Relaxed structures: I-43d Sc4C3(100) on P21/c TaON(100)

1 cell of Sc4C3(100) on 2 of TaON(100), with [001] along [011]; the film is strained by +1.7% and −1.1% in the plane and +0.1% along its normal. The learned potential PET-MAD placed the film on the substrate, for up to three pairs of terminations. DFT then relaxed up to 6 Å on each side of the interface, with the rest of the substrate held and the rest of the film rigid, and the same atoms of each slab alone.

The interface (39 C, 32 N, 32 O, 52 Sc and 32 Ta atoms), relaxed in r2SCAN+rVV10:
187
Lattice="5.0313 5.1739 0 -5.0313 5.1739 0 0 0 57.6" pbc="T T F"
O 1.349 2.797 7.222
O -3.862 5.383 7.222
O 1.169 5.383 7.222
O 1.348 7.971 7.222
Ta 0.358 3.987 8.367
Ta -2.874 6.575 8.364
Ta 2.157 6.575 8.364
Ta 0.358 9.161 8.367
N -1.252 2.757 8.957
N -1.264 5.346 8.955
N 3.767 5.346 8.955
N -1.252 7.931 8.957
N 1.22 2.645 9.71
N -3.737 5.233 9.709
N 1.295 5.233 9.709
N 1.22 7.819 9.71
Ta -0.277 1.399 10.324
Ta -2.238 3.986 10.322
Ta 2.793 3.986 10.322
Ta -0.277 6.573 10.324
O -1.636 2.288 11.45
O -0.88 4.875 11.449
O 4.152 4.875 11.449
O -1.636 7.462 11.45
O 0.858 1.373 12.102
O -3.372 3.96 12.101
O 1.659 3.96 12.101
O 0.857 6.547 12.102
Ta 0.225 4.829 13.206
Ta -2.74 7.416 13.206
Ta 2.291 7.416 13.206
Ta 0.225 10.003 13.206
N -1.226 3.582 13.937
N -1.29 6.169 13.937
N 3.742 6.169 13.937
N -1.226 8.756 13.937
N 1.226 3.473 14.497
N -3.742 6.06 14.497
N 1.29 6.06 14.497
N 1.226 8.647 14.497
Ta -0.225 2.226 15.228
Ta -2.291 4.813 15.228
Ta 2.74 4.813 15.228
Ta -0.225 7.4 15.228
O -1.652 3.083 16.352
O -0.864 5.67 16.352
O 4.168 5.67 16.352
O -1.652 8.257 16.352
O 0.864 2.208 16.97
O -3.379 4.795 16.97
O 1.652 4.795 16.97
O 0.864 7.382 16.97
Ta 0.225 0.478 18.094
Ta -2.74 3.065 18.094
Ta 2.291 3.065 18.094
Ta 0.225 5.652 18.094
N -1.29 1.818 18.825
N -1.226 4.405 18.825
N 3.805 4.405 18.825
N -1.29 6.992 18.825
N 1.29 1.709 19.385
N -3.805 4.296 19.385
N 1.226 4.296 19.385
N 1.29 6.883 19.385
Ta -0.225 3.049 20.116
Ta -2.291 5.636 20.116
Ta 2.74 5.636 20.116
Ta -0.225 8.223 20.116
O -0.822 1.319 21.208
O 3.373 3.876 21.239
O -0.869 6.486 21.245
O -1.647 3.894 21.262
O 1.694 5.65 21.848
O 0.891 3.039 21.885
O -3.352 5.604 21.869
O 0.848 8.209 21.889
Ta 0.233 1.307 22.942
Ta -2.748 3.869 23.013
Ta 2.365 3.883 23.01
Ta 0.173 6.5 22.968
N 3.884 5.208 23.534
N -1.31 2.591 23.723
N -1.261 5.192 23.772
N -1.294 7.738 23.791
N 1.171 5.161 24.142
N -3.751 5.171 24.295
N 1.244 2.536 24.36
N 1.242 7.694 24.361
Ta 2.713 6.326 24.828
Ta -0.153 3.873 24.869
Ta -2.354 6.478 24.951
Ta -0.122 9.134 25.076
O 2.967 4.399 25.622
O 3.145 7.008 26.486
O -0.428 4.288 26.601
O -1.915 6.746 26.744
C 0.214 9.282 26.999
Sc 3.064 3.639 27.501
Sc 1.329 7.419 27.52
C 1.977 5.307 28.511
Sc -1.218 1.426 28.624
Sc 0.179 4.038 28.63
Sc -2.029 6.186 28.928
C 1.144 2.098 28.983
C -2.501 3.252 29.049
Sc 0.652 9.605 29.278
C -0.681 7.828 29.586
Sc 1.123 6.551 30.34
Sc 2.651 4.011 30.388
C 0.017 4.657 30.805
C 3.892 5.826 30.802
Sc 0.674 1.887 31.141
Sc -1.872 3.525 31.125
C -3.137 5.262 31.697
Sc -1.356 6.529 32.13
Sc 0.119 9.176 32.204
C 2.554 3.286 32.542
C 1.254 7.241 32.528
Sc 0.652 4.477 32.891
Sc 3.162 6.072 32.89
C -0.61 2.688 33.408
Sc 1.168 1.404 33.976
Sc -2.388 3.972 33.975
C -1.252 5.897 34.329
C 0.033 9.826 34.328
Sc 3.17 3.487 34.691
Sc 0.643 7.061 34.692
C 1.905 5.273 35.206
Sc -1.35 1.388 35.775
Sc 0.13 3.985 35.774
C 1.264 2.065 36.13
C -2.485 3.312 36.128
Sc -1.869 6.072 36.49
Sc 0.652 9.651 36.491
C -0.61 7.862 37.008
Sc 2.643 3.972 37.574
Sc 1.168 6.578 37.576
C 0.033 4.652 37.927
C 3.779 5.897 37.928
Sc 0.643 1.887 38.291
Sc -1.861 3.487 38.291
C -3.126 5.273 38.806
Sc -1.35 6.562 39.374
Sc 0.13 9.159 39.373
C 2.546 3.312 39.728
C 1.264 7.239 39.729
Sc 0.652 4.477 40.09
Sc 3.162 6.072 40.089
C -0.61 2.688 40.607
Sc 1.168 1.404 41.175
Sc -2.388 3.972 41.173
C -1.252 5.897 41.527
C 0.033 9.826 41.526
Sc 3.17 3.487 41.89
Sc 0.643 7.061 41.891
C 1.905 5.273 42.405
Sc -1.35 1.388 42.973
Sc 0.13 3.985 42.973
C 1.264 2.065 43.328
C -2.485 3.312 43.327
Sc -1.869 6.072 43.688
Sc 0.652 9.651 43.689
C -0.61 7.862 44.206
Sc 2.643 3.972 44.773
Sc 1.168 6.578 44.774
C 3.818 5.831 45.07
C 0.087 4.652 45.156
Sc 0.603 1.897 45.49
Sc -1.857 3.517 45.469
C -3.06 5.34 46.118
Sc -1.224 6.584 46.519
Sc 0.108 9.307 46.625
C 1.294 7.422 46.842
C 2.698 3.371 47.029
Sc 3.054 6.109 47.208
Sc 0.652 4.348 47.392
C -0.609 2.573 47.506
Sc -2.231 3.921 48.293
Sc -3.527 6.569 48.282
C -1.036 5.76 48.708
Sc 0.568 7.326 48.885
C 0.176 9.841 48.904
Sc 3.005 3.776 49.26
C 2.14 5.852 49.508
C 0.917 2.922 49.82
Sc -0.732 1.347 49.892
Sc 0.34 4.859 50.385

The strained slab of I-43d Sc4C3(100) alone (39 C and 52 Sc atoms), relaxed in r2SCAN+rVV10:
91
Lattice="5.0313 5.1739 0 -5.0313 5.1739 0 0 0 38.4" pbc="T T F"
Sc 2.268 3.804 7.591
C 4.138 4.391 8.198
Sc 0.531 7.796 8.346
C 1.242 5.587 8.541
Sc 3.319 6.468 8.765
C -2.537 3.567 9.14
Sc -0.144 3.932 9.141
C 1.412 2.286 9.303
Sc -4.404 4.991 9.726
Sc -1.823 6.186 9.741
Sc 2.8 3.959 10.536
C -0.508 7.8 10.511
Sc 1.108 6.394 10.851
C 3.676 6.082 10.974
C -0.17 4.614 11.201
Sc -2.07 3.456 11.403
Sc 0.592 2.064 11.513
C -3.232 5.352 11.902
Sc 0.1 9.09 12.53
Sc -1.406 6.563 12.557
C 2.544 3.362 12.864
C 1.306 7.252 12.97
Sc 0.634 4.454 13.264
Sc 3.144 6.048 13.263
C -0.628 2.664 13.781
Sc 1.15 1.38 14.349
Sc -2.406 3.948 14.347
C -1.27 5.873 14.701
C 0.015 9.802 14.7
Sc 3.152 3.463 15.064
Sc 0.625 7.037 15.065
C 1.887 5.25 15.579
Sc 0.112 3.962 16.147
Sc 3.663 6.539 16.147
C 1.246 2.042 16.502
C -2.503 3.288 16.501
Sc -1.887 6.048 16.862
Sc 0.634 9.627 16.863
C -0.628 7.838 17.38
Sc 2.625 3.948 17.947
Sc 1.15 6.554 17.948
C 0.015 4.628 18.299
C 3.761 5.873 18.3
Sc 0.625 1.863 18.664
Sc -1.879 3.463 18.663
C -3.144 5.25 19.178
Sc -1.368 6.539 19.747
Sc 0.112 9.136 19.746
C 2.528 3.288 20.1
C 1.246 7.215 20.101
Sc 0.634 4.454 20.462
Sc 3.144 6.048 20.461
C -0.628 2.664 20.979
Sc 1.15 1.38 21.547
Sc -2.406 3.948 21.546
C -1.27 5.873 21.9
C 0.015 9.802 21.899
Sc 3.152 3.463 22.262
Sc 0.625 7.037 22.263
C 1.887 5.25 22.778
Sc 0.112 3.962 23.345
Sc 3.663 6.539 23.346
C 1.246 2.042 23.701
C -2.503 3.288 23.699
Sc -1.887 6.048 24.061
Sc 0.634 9.627 24.062
C -0.628 7.838 24.579
Sc 2.625 3.948 25.145
Sc 1.15 6.554 25.147
C 3.8 5.808 25.443
C 0.069 4.629 25.528
Sc -1.875 3.493 25.841
Sc 0.585 1.874 25.862
C -3.078 5.316 26.491
Sc -1.242 6.56 26.892
Sc 0.09 9.284 26.997
C 1.276 7.398 27.214
C 2.68 3.348 27.401
Sc 3.036 6.085 27.58
Sc 0.634 4.324 27.764
C -0.627 2.549 27.879
Sc -2.248 3.898 28.666
Sc -3.545 6.545 28.654
C -1.054 5.736 29.081
Sc 0.55 7.303 29.258
C 0.158 9.817 29.277
Sc 2.987 3.752 29.633
C 2.122 5.828 29.88
C 0.899 2.898 30.192
Sc -0.75 1.323 30.265
Sc 0.322 4.835 30.758
